Relaxed point defects in Sc5Ti4N7 (C2/m)

Each is one defect in a periodic cell, named by the atoms that it adds and removes. Nearby atoms may have rearranged, and its site needn't be the most stable one. Unless it was free, the lattice is the bulk crystal's, which may come from another functional.

O in place of one N atom (N69OSc50Ti40), relaxed in r2SCAN:
160
Lattice="5.2477 -7.8456 -0.0002 0 15.6913 0 -0.1596 0 23.2839" pbc="T T T"
Sc 5.247 -4.71 -0.001
Sc 0.003 0.001 0.003
Sc 5.247 4.712 -0.001
N 3.815 -3.121 0.679
O 3.815 0 0.68
N 3.815 3.122 0.679
N 3.815 6.275 0.68
N 3.815 9.418 0.68
Sc 2.38 7.846 1.349
Sc 2.357 -1.596 1.363
Sc 2.357 1.597 1.363
Sc 2.384 4.712 1.352
Sc 2.384 10.981 1.352
N 0.982 0.001 2.047
N 0.973 3.133 2.049
N 0.956 6.283 2.044
N 0.955 9.41 2.043
N 0.972 12.56 2.049
Sc 4.76 -6.276 2.678
Sc 4.764 -3.137 2.676
Sc 4.775 0.001 2.706
Sc 4.764 3.138 2.676
Sc 4.76 6.277 2.678
N 3.348 -1.562 3.446
N 3.348 1.563 3.446
N 3.347 -4.708 3.461
N 3.347 4.71 3.461
N 3.349 7.847 3.463
Sc 1.883 0.001 4.047
Sc 1.882 3.14 4.053
Sc 1.88 6.277 4.051
Sc 1.88 9.416 4.051
Sc 1.882 12.553 4.054
N 0.391 1.57 4.717
N 0.391 4.707 4.714
N 0.387 7.847 4.708
N 0.391 10.986 4.714
N 0.391 14.123 4.717
Ti 4.373 -4.706 5.239
Ti 4.372 -1.573 5.244
Ti 4.372 1.575 5.243
Ti 4.373 4.708 5.239
Ti 4.373 7.846 5.239
Ti 1.022 -1.568 6.705
Ti 1.022 1.57 6.705
Ti 1.021 4.709 6.705
Ti 1.019 7.846 6.703
Ti 1.021 10.984 6.705
N 5.013 -4.707 7.218
N 5.012 -1.569 7.218
N 5.012 1.571 7.217
N 5.013 4.709 7.218
N 5.014 7.847 7.218
Sc 3.53 -3.138 7.848
Sc 3.53 0.001 7.849
Sc 3.53 3.14 7.849
Sc 3.531 6.278 7.849
Sc 3.531 9.416 7.848
N 2.041 -1.568 8.499
N 2.041 1.57 8.499
N 2.041 4.709 8.498
N 2.041 7.847 8.497
N 2.041 10.984 8.498
Ti 0.78 0.001 9.034
Ti 0.78 3.139 9.034
Ti 0.78 6.278 9.033
Ti 0.78 9.415 9.033
Ti 0.78 12.554 9.034
Ti 2.664 -1.568 10.467
Ti 2.664 1.57 10.467
Ti 2.663 4.709 10.467
Ti 2.664 7.847 10.467
Ti 2.663 10.985 10.467
N 1.407 0.001 11.011
N 1.407 3.139 11.011
N 1.408 6.278 11.01
N 1.407 9.415 11.01
N 1.408 12.554 11.01
Sc -0.079 1.57 11.642
Sc -0.079 4.709 11.642
Sc -0.079 7.847 11.642
Sc -0.079 10.985 11.642
Sc -0.079 14.123 11.642
N 3.683 -4.707 12.274
N 3.683 -1.568 12.274
N 3.683 1.57 12.274
N 3.683 4.709 12.274
N 3.683 7.847 12.274
Ti 2.426 -3.137 12.817
Ti 2.426 0.001 12.817
Ti 2.426 3.139 12.817
Ti 2.427 6.278 12.817
Ti 2.427 9.415 12.817
Ti 4.31 -1.568 14.25
Ti 4.31 1.57 14.25
Ti 4.31 -4.707 14.25
Ti 4.31 4.709 14.25
Ti 4.31 7.847 14.251
N 3.05 -3.138 14.786
N 3.05 0.001 14.786
N 3.05 3.14 14.786
N 3.05 6.277 14.786
N 3.05 9.416 14.786
Sc 1.561 -1.569 15.436
Sc 1.561 1.571 15.436
Sc 1.56 4.709 15.435
Sc 1.559 7.847 15.435
Sc 1.56 10.985 15.435
N 0.079 0.001 16.069
N 0.078 3.139 16.066
N 0.077 6.277 16.066
N 0.078 9.416 16.066
N 0.078 12.554 16.066
Ti 4.07 -3.138 16.579
Ti 4.069 0.001 16.58
Ti 4.07 3.14 16.579
Ti 4.07 6.278 16.58
Ti 4.07 9.415 16.58
Ti 0.72 0.001 18.043
Ti 0.72 3.138 18.045
Ti 0.719 6.278 18.046
Ti 0.719 9.415 18.046
Ti 0.72 12.555 18.045
N 4.703 -6.276 18.57
N 4.701 -3.137 18.57
N 4.7 0.001 18.569
N 4.701 3.138 18.57
N 4.703 6.278 18.57
Sc 3.213 -4.706 19.239
Sc 3.211 -1.57 19.233
Sc 3.21 1.572 19.233
Sc 3.213 4.708 19.239
Sc 3.213 7.847 19.239
N 1.749 0.001 19.84
N 1.744 3.14 19.822
N 1.744 6.277 19.819
N 1.744 9.416 19.819
N 1.744 12.553 19.822
Sc 0.326 1.571 20.608
Sc 0.328 4.706 20.606
Sc 0.327 7.846 20.61
Sc 0.328 10.987 20.606
Sc 0.326 14.122 20.608
N 4.125 -4.707 21.235
N 4.123 -1.562 21.245
N 4.124 1.563 21.245
N 4.125 4.709 21.235
N 4.123 7.846 21.234
Sc 2.711 -3.137 21.937
Sc 2.693 0.001 21.897
Sc 2.711 3.138 21.937
Sc 2.716 6.278 21.935
Sc 2.716 9.415 21.935
N 1.288 -1.563 22.614
N 1.288 1.565 22.614
N 1.27 4.715 22.609
N 1.261 7.846 22.613
N 1.27 10.978 22.609
Sc -0.132 6.25 23.271
Sc -0.132 9.442 23.271
